Relaxed structures from a DFT study of interstitial N at the Lomer edge dislocation in Si (Fd-3m)

They can include metastable forms and reference structures, such as a clean host or a free molecule. Learned potentials proposed many of the starting structures, and made any amorphous part.

The defect in the dipole's cell (NSi560, charge -1), relaxed in r2SCAN:
561
Lattice="19.118 -19.3038 -1.9265 19.1181 19.3038 1.9234 0 0 15.3992" pbc="T T T"
Si 19.201 -17.248 -0.002
Si 21.217 -15.865 -0.002
Si 17.388 -15.845 -0.002
Si 15.892 -11.687 -0.001
Si 19.63 -11.74 -0.002
Si 23.473 -11.728 -0.002
Si 12.127 -11.561 -0.001
Si 25.452 -10.361 -0.002
Si 10.195 -10.296 -0.001
Si 14.05 -10.298 -0.001
Si 17.781 -10.324 -0.001
Si 21.553 -10.343 -0.002
Si 8.278 -6.475 -0.001
Si 12.118 -6.475 -0.002
Si 15.828 -6.312 -0.002
Si 19.534 -6.192 -0.002
Si 23.41 -6.157 -0.002
Si 31.326 -6.08 -0.027
Si 27.381 -6.014 0.009
Si 10.197 -5.24 -0.001
Si 6.497 -5.025 -0.001
Si 13.9 -5.025 -0.002
Si 17.577 -4.816 -0.001
Si 21.396 -4.8 0.002
Si 33.374 -4.754 -0.006
Si 25.295 -4.72 0.012
Si 29.405 -4.624 -0.003
Si 9.003 -1.245 -0.002
Si 11.383 -1.246 -0.001
Si 5.417 -0.764 -0.001
Si 14.966 -0.764 -0.002
Si 1.55 -0.708 -0.002
Si 18.827 -0.704 -0.003
Si 22.681 -0.65 -0.005
Si 35.917 -0.666 -0.004
Si 31.985 -0.559 0.009
Si 26.49 -0.449 -0.044
Si 18.857 -18.593 1.924
Si 17.579 -14.488 1.923
Si 21.397 -14.494 1.923
Si 19.531 -13.108 1.923
Si 23.397 -13.132 1.922
Si 15.819 -13.003 1.922
Si 10.197 -9.015 1.924
Si 14.052 -9.013 1.924
Si 17.785 -8.986 1.923
Si 21.557 -8.95 1.922
Si 25.458 -8.924 1.922
Si 29.322 -8.922 1.922
Si 8.266 -7.75 1.924
Si 12.128 -7.75 1.924
Si 15.895 -7.625 1.924
Si 19.629 -7.562 1.923
Si 23.475 -7.562 1.922
Si 27.388 -7.474 1.922
Si 10.195 -3.995 1.924
Si 6.591 -3.724 1.924
Si 13.799 -3.724 1.924
Si 17.37 -3.459 1.923
Si 21.176 -3.424 1.923
Si 33.586 -3.366 1.922
Si 25.076 -3.306 1.923
Si 29.593 -3.195 1.923
Si 8.509 -2.479 1.924
Si 11.88 -2.479 1.924
Si 5 -2.098 1.925
Si 15.388 -2.097 1.923
N 28.391 -2.074 1.931
Si 19.168 -2.048 1.923
Si 22.998 -2.002 1.923
Si 31.724 -1.952 1.922
Si 35.636 -2.029 1.922
Si 26.787 -1.688 1.924
Si 7.94 1.897 1.924
Si 12.442 1.897 1.924
Si 3.941 2.024 1.924
Si 16.439 2.026 1.923
Si 20.291 2.063 1.923
Si 24.057 2.135 1.923
Si 34.521 2.095 1.922
Si 30.977 2.449 1.923
Si 27.609 2.476 1.922
Si 10.191 3.114 1.924
Si 6.045 3.346 1.924
Si 14.336 3.345 1.924
Si 18.279 3.442 1.923
Si 22.087 3.487 1.923
Si 25.689 3.724 1.923
Si 32.903 3.699 1.922
Si 29.303 3.983 1.922
Si 8.26 7.49 1.924
Si 12.132 7.486 1.923
Si 16.039 7.567 1.923
Si 19.875 7.569 1.923
Si 23.612 7.624 1.923
Si 27.381 7.743 1.923
Si 10.198 8.932 1.924
Si 14.064 8.93 1.921
Si 17.955 8.959 1.923
Si 21.724 8.986 1.923
Si 25.459 9.008 1.923
Si 23.689 12.991 1.922
Si 16.136 13.126 1.917
Si 19.99 13.106 1.921
Si 18.132 14.495 1.922
Si 21.94 14.486 1.923
Si 19.202 -17.248 3.848
Si 21.218 -15.865 3.848
Si 17.39 -15.843 3.849
Si 15.891 -11.688 3.847
Si 19.63 -11.74 3.847
Si 23.473 -11.728 3.847
Si 12.127 -11.563 3.848
Si 25.452 -10.361 3.847
Si 10.196 -10.296 3.849
Si 14.05 -10.298 3.848
Si 17.781 -10.324 3.847
Si 21.552 -10.343 3.847
Si 8.278 -6.475 3.849
Si 12.118 -6.475 3.849
Si 15.828 -6.312 3.849
Si 19.534 -6.193 3.848
Si 23.41 -6.157 3.847
Si 27.381 -6.014 3.836
Si 10.198 -5.24 3.849
Si 6.497 -5.025 3.85
Si 13.9 -5.025 3.849
Si 17.577 -4.815 3.847
Si 21.396 -4.8 3.844
Si 25.296 -4.721 3.833
Si 29.406 -4.624 3.848
Si 9.003 -1.245 3.849
Si 11.384 -1.246 3.85
Si 14.966 -0.764 3.849
Si 18.827 -0.704 3.85
Si 35.917 -0.666 3.847
Si 31.986 -0.559 3.835
Si 7.549 0.546 3.849
Si 12.835 0.547 3.849
Si 3.61 0.67 3.85
Si 16.769 0.673 3.849
Si 34.102 0.763 3.848
Si 28.083 1.224 3.841
Si 30.474 1.197 3.838
Si 10.192 4.576 3.849
Si 6.171 4.744 3.849
Si 14.213 4.743 3.849
Si 18.105 4.811 3.849
Si 25.602 5.024 3.848
Si 33.009 5.009 3.843
Si 29.311 5.232 3.846
Si 8.232 6.041 3.849
Si 12.154 6.039 3.849
Si 16.107 6.168 3.849
Si 23.676 6.314 3.849
Si 27.39 6.468 3.848
Si 31.231 6.466 3.846
Si 17.961 10.347 3.849
Si 21.728 10.32 3.848
Si 25.461 10.291 3.848
Si 14.071 10.36 3.849
Si 16.048 11.732 3.849
Si 19.886 11.741 3.848
Si 23.619 11.68 3.848
Si 12.155 11.809 3.849
Si 22.14 15.842 3.848
Si 18.343 15.862 3.848
Si 20.339 17.25 3.848
Si 31.327 -6.08 3.871
Si 33.374 -4.753 3.85
Si 5.417 -0.764 3.85
Si 1.55 -0.708 3.85
Si 22.68 -0.65 3.852
Si 26.488 -0.448 3.891
Si 20.63 0.72 3.851
Si 24.432 0.846 3.887
Si 21.91 4.834 3.852
Si 19.964 6.207 3.85
Si 29.314 -3.107 5.737
Si 27.031 -1.872 5.742
Si 18.851 -18.593 5.773
Si 17.58 -14.488 5.773
Si 21.397 -14.494 5.773
Si 19.531 -13.107 5.773
Si 23.397 -13.131 5.772
Si 15.82 -13.002 5.771
Si 10.197 -9.015 5.774
Si 14.051 -9.014 5.773
Si 17.783 -8.988 5.773
Si 21.554 -8.953 5.772
Si 25.456 -8.923 5.77
Si 29.317 -8.919 5.771
Si 8.267 -7.75 5.774
Si 12.128 -7.75 5.774
Si 15.894 -7.626 5.773
Si 19.626 -7.563 5.772
Si 23.47 -7.563 5.769
Si 27.381 -7.465 5.761
Si 10.195 -3.994 5.774
Si 6.586 -3.723 5.774
Si 13.805 -3.724 5.774
Si 17.385 -3.459 5.773
Si 21.21 -3.432 5.771
Si 25.154 -3.333 5.765
Si 33.472 -3.345 5.769
Si 8.507 -2.479 5.774
Si 11.883 -2.479 5.774
Si 4.99 -2.098 5.775
Si 15.398 -2.098 5.773
Si 19.191 -2.05 5.772
Si 23.046 -2.011 5.768
Si 35.576 -2.021 5.771
Si 31.574 -1.899 5.763
Si 7.94 1.897 5.774
Si 12.443 1.897 5.775
Si 3.941 2.024 5.775
Si 16.44 2.025 5.775
Si 20.292 2.064 5.777
Si 24.049 2.149 5.805
Si 34.524 2.097 5.77
Si 27.617 2.478 5.76
Si 30.989 2.452 5.753
Si 10.192 3.114 5.774
Si 6.046 3.346 5.774
Si 14.337 3.345 5.775
Si 18.279 3.442 5.776
Si 22.081 3.496 5.79
Si 25.693 3.725 5.775
Si 32.91 3.705 5.767
Si 29.311 3.985 5.77
Si 8.26 7.49 5.774
Si 12.132 7.486 5.775
Si 16.039 7.568 5.776
Si 19.875 7.57 5.776
Si 23.613 7.625 5.774
Si 27.382 7.743 5.772
Si 10.198 8.932 5.774
Si 14.064 8.93 5.777
Si 17.955 8.96 5.776
Si 21.725 8.986 5.774
Si 25.459 9.008 5.773
Si 23.689 12.991 5.773
Si 16.135 13.127 5.779
Si 19.99 13.106 5.775
Si 18.132 14.495 5.774
Si 21.94 14.487 5.773
Si 19.2 -17.249 7.698
Si 21.217 -15.865 7.697
Si 17.388 -15.845 7.697
Si 15.891 -11.69 7.698
Si 19.63 -11.74 7.698
Si 23.472 -11.728 7.697
Si 12.128 -11.562 7.699
Si 25.451 -10.36 7.696
Si 10.198 -10.295 7.699
Si 14.05 -10.298 7.698
Si 17.78 -10.325 7.698
Si 21.551 -10.344 7.697
Si 8.276 -6.474 7.699
Si 12.116 -6.475 7.699
Si 15.826 -6.313 7.698
Si 19.53 -6.195 7.697
Si 23.397 -6.162 7.696
Si 27.352 -6.023 7.691
Si 31.274 -6.03 7.692
Si 10.196 -5.24 7.699
Si 6.493 -5.024 7.699
Si 13.899 -5.025 7.699
Si 17.577 -4.816 7.697
Si 21.392 -4.804 7.696
Si 25.286 -4.73 7.692
Si 33.34 -4.739 7.696
Si 29.31 -4.553 7.68
Si 9.004 -1.245 7.699
Si 11.385 -1.246 7.699
Si 5.413 -0.765 7.699
Si 14.974 -0.765 7.698
Si 1.543 -0.709 7.699
Si 18.844 -0.707 7.698
Si 22.716 -0.662 7.696
Si 35.905 -0.667 7.696
Si 26.658 -0.545 7.687
Si 31.959 -0.55 7.692
Si 7.547 0.545 7.699
Si 12.839 0.545 7.699
Si 3.606 0.669 7.699
Si 16.779 0.67 7.698
Si 20.652 0.715 7.697
Si 24.518 0.777 7.697
Si 34.094 0.764 7.695
Si 28.112 1.246 7.69
Si 30.497 1.238 7.693
Si 10.192 4.576 7.699
Si 6.171 4.745 7.699
Si 14.214 4.743 7.7
Si 18.106 4.811 7.701
Si 21.909 4.839 7.711
Si 25.608 5.026 7.698
Si 33.011 5.011 7.692
Si 29.315 5.23 7.695
Si 8.232 6.042 7.699
Si 12.154 6.039 7.7
Si 16.107 6.168 7.701
Si 19.962 6.211 7.705
Si 23.679 6.313 7.699
Si 27.395 6.469 7.698
Si 31.233 6.467 7.697
Si 17.961 10.348 7.701
Si 21.729 10.32 7.699
Si 25.461 10.292 7.698
Si 14.075 10.351 7.712
Si 16.047 11.73 7.703
Si 19.886 11.741 7.7
Si 23.619 11.68 7.698
Si 12.161 11.796 7.713
Si 22.123 15.844 7.698
Si 18.299 15.868 7.698
Si 20.315 17.251 7.698
Si 18.85 -18.593 9.623
Si 17.58 -14.488 9.622
Si 21.397 -14.494 9.622
Si 19.531 -13.108 9.622
Si 23.397 -13.131 9.622
Si 15.82 -13.002 9.625
Si 10.197 -9.015 9.624
Si 14.051 -9.014 9.623
Si 17.782 -8.988 9.623
Si 21.553 -8.953 9.622
Si 25.452 -8.924 9.622
Si 29.312 -8.917 9.622
Si 8.265 -7.749 9.624
Si 12.127 -7.75 9.624
Si 15.893 -7.626 9.623
Si 19.625 -7.563 9.622
Si 23.469 -7.563 9.622
Si 27.377 -7.468 9.622
Si 10.195 -3.994 9.624
Si 6.585 -3.722 9.624
Si 13.806 -3.724 9.623
Si 17.388 -3.46 9.622
Si 21.214 -3.433 9.622
Si 25.162 -3.337 9.622
Si 33.463 -3.342 9.622
Si 29.311 -3.109 9.622
Si 8.507 -2.478 9.623
Si 11.884 -2.479 9.624
Si 4.988 -2.099 9.624
Si 15.4 -2.098 9.623
Si 19.196 -2.051 9.623
Si 23.053 -2.015 9.622
Si 35.57 -2.02 9.621
Si 27.052 -1.884 9.622
Si 31.567 -1.894 9.622
Si 7.939 1.897 9.623
Si 12.446 1.896 9.623
Si 3.94 2.023 9.624
Si 16.446 2.023 9.623
Si 20.304 2.057 9.622
Si 24.098 2.105 9.623
Si 34.52 2.095 9.621
Si 27.62 2.474 9.622
Si 30.996 2.467 9.622
Si 10.192 3.113 9.623
Si 6.045 3.345 9.623
Si 14.34 3.344 9.624
Si 18.288 3.437 9.622
Si 22.11 3.468 9.623
Si 25.7 3.723 9.622
Si 32.918 3.714 9.622
Si 29.311 3.987 9.622
Si 8.258 7.49 9.624
Si 12.129 7.487 9.625
Si 16.04 7.565 9.629
Si 19.87 7.577 9.625
Si 23.615 7.626 9.623
Si 27.385 7.744 9.623
Si 10.194 8.935 9.623
Si 14.065 8.926 9.632
Si 17.951 8.963 9.626
Si 21.725 8.986 9.624
Si 25.462 9.008 9.623
Si 23.684 12.993 9.623
Si 16.113 13.138 9.624
Si 19.979 13.11 9.624
Si 18.115 14.498 9.623
Si 21.932 14.487 9.623
Si 19.202 -17.248 11.547
Si 21.218 -15.865 11.547
Si 17.39 -15.843 11.547
Si 15.891 -11.688 11.55
Si 19.629 -11.741 11.547
Si 23.472 -11.728 11.547
Si 12.127 -11.563 11.549
Si 25.451 -10.36 11.548
Si 10.196 -10.296 11.549
Si 14.049 -10.299 11.548
Si 17.78 -10.325 11.549
Si 21.551 -10.344 11.547
Si 8.276 -6.474 11.549
Si 12.116 -6.474 11.548
Si 15.827 -6.312 11.548
Si 19.53 -6.195 11.547
Si 23.398 -6.162 11.548
Si 10.196 -5.24 11.548
Si 6.493 -5.024 11.548
Si 13.899 -5.025 11.548
Si 17.577 -4.816 11.548
Si 21.393 -4.804 11.549
Si 33.34 -4.739 11.549
Si 9.004 -1.245 11.548
Si 11.385 -1.246 11.549
Si 5.413 -0.765 11.549
Si 14.974 -0.765 11.547
Si 1.543 -0.709 11.549
Si 18.844 -0.707 11.548
Si 22.716 -0.662 11.549
Si 35.905 -0.667 11.547
Si 7.547 0.545 11.548
Si 12.839 0.545 11.548
Si 3.606 0.669 11.549
Si 16.78 0.67 11.548
Si 20.652 0.715 11.548
Si 24.518 0.777 11.549
Si 34.094 0.764 11.547
Si 10.192 4.575 11.548
Si 6.171 4.744 11.548
Si 14.214 4.742 11.548
Si 18.109 4.806 11.547
Si 21.91 4.838 11.535
Si 25.608 5.025 11.547
Si 29.315 5.23 11.549
Si 8.232 6.041 11.548
Si 12.152 6.038 11.548
Si 16.113 6.16 11.548
Si 19.964 6.208 11.541
Si 23.68 6.312 11.546
Si 27.395 6.468 11.547
Si 31.233 6.467 11.546
Si 21.725 10.322 11.547
Si 25.46 10.293 11.547
Si 14.057 10.373 11.548
Si 17.954 10.353 11.549
Si 16.038 11.738 11.549
Si 19.881 11.743 11.548
Si 23.616 11.68 11.547
Si 12.131 11.832 11.548
Si 22.12 15.844 11.548
Si 18.293 15.869 11.548
Si 20.311 17.251 11.548
Si 27.352 -6.023 11.553
Si 31.274 -6.03 11.552
Si 25.286 -4.73 11.552
Si 29.311 -4.553 11.564
Si 26.658 -0.545 11.558
Si 31.959 -0.55 11.552
Si 28.112 1.246 11.553
Si 30.497 1.238 11.551
Si 33.011 5.01 11.551
Si 24.049 2.148 13.441
Si 18.857 -18.593 13.472
Si 17.579 -14.488 13.473
Si 21.397 -14.494 13.472
Si 19.531 -13.108 13.473
Si 23.397 -13.131 13.472
Si 15.819 -13.003 13.475
Si 10.197 -9.016 13.473
Si 14.051 -9.014 13.473
Si 17.784 -8.987 13.473
Si 21.554 -8.953 13.472
Si 25.456 -8.924 13.473
Si 29.318 -8.919 13.472
Si 8.266 -7.75 13.473
Si 12.128 -7.75 13.473
Si 15.894 -7.626 13.473
Si 19.627 -7.562 13.473
Si 23.471 -7.563 13.474
Si 27.381 -7.465 13.483
Si 10.195 -3.994 13.473
Si 6.586 -3.723 13.473
Si 13.805 -3.724 13.473
Si 17.385 -3.459 13.472
Si 21.21 -3.432 13.474
Si 25.154 -3.333 13.479
Si 33.472 -3.344 13.475
Si 29.314 -3.108 13.507
Si 8.507 -2.479 13.473
Si 11.883 -2.479 13.473
Si 4.99 -2.098 13.474
Si 15.398 -2.098 13.473
Si 19.191 -2.05 13.474
Si 23.046 -2.011 13.477
Si 35.576 -2.021 13.472
Si 27.031 -1.872 13.502
Si 31.574 -1.899 13.481
Si 7.94 1.897 13.473
Si 12.443 1.896 13.473
Si 3.941 2.023 13.473
Si 16.44 2.025 13.471
Si 20.293 2.062 13.47
Si 34.524 2.097 13.472
Si 27.617 2.478 13.483
Si 30.989 2.452 13.491
Si 10.191 3.113 13.473
Si 6.045 3.346 13.473
Si 14.337 3.344 13.472
Si 18.281 3.439 13.472
Si 22.082 3.495 13.456
Si 25.694 3.724 13.47
Si 32.91 3.705 13.477
Si 29.311 3.984 13.475
Si 8.258 7.49 13.473
Si 12.129 7.487 13.472
Si 16.041 7.564 13.467
Si 19.875 7.569 13.469
Si 23.613 7.624 13.471
Si 27.382 7.743 13.472
Si 10.194 8.935 13.474
Si 14.066 8.925 13.464
Si 17.955 8.958 13.47
Si 21.725 8.985 13.471
Si 25.459 9.007 13.471
Si 23.684 12.993 13.472
Si 16.113 13.138 13.473
Si 19.979 13.11 13.473
Si 18.115 14.498 13.473
Si 21.932 14.487 13.473
Si 7.549 0.546 15.398
Si 12.835 0.546 15.398
Si 3.61 0.67 15.398
Si 16.769 0.672 15.397
Si 20.631 0.719 15.396
Si 24.433 0.845 15.359
Si 34.102 0.763 15.394
Si 28.084 1.225 15.403
Si 30.475 1.197 15.407
Si 10.192 4.576 15.398
Si 6.171 4.744 15.398
Si 14.213 4.743 15.397
Si 18.105 4.81 15.396
Si 21.911 4.834 15.393
Si 25.602 5.024 15.396
Si 33.009 5.009 15.401
Si 29.311 5.232 15.398
Si 8.232 6.041 15.398
Si 12.154 6.039 15.397
Si 16.107 6.168 15.396
Si 19.964 6.207 15.395
Si 23.676 6.313 15.396
Si 27.39 6.468 15.397
Si 31.231 6.466 15.397
Si 17.962 10.345 15.394
Si 21.728 10.319 15.396
Si 25.461 10.291 15.396
Si 14.075 10.351 15.385
Si 16.048 11.727 15.393
Si 19.886 11.74 15.396
Si 23.618 11.679 15.396
Si 12.162 11.796 15.384
Si 22.123 15.844 15.397
Si 18.299 15.868 15.398
Si 20.315 17.251 15.397
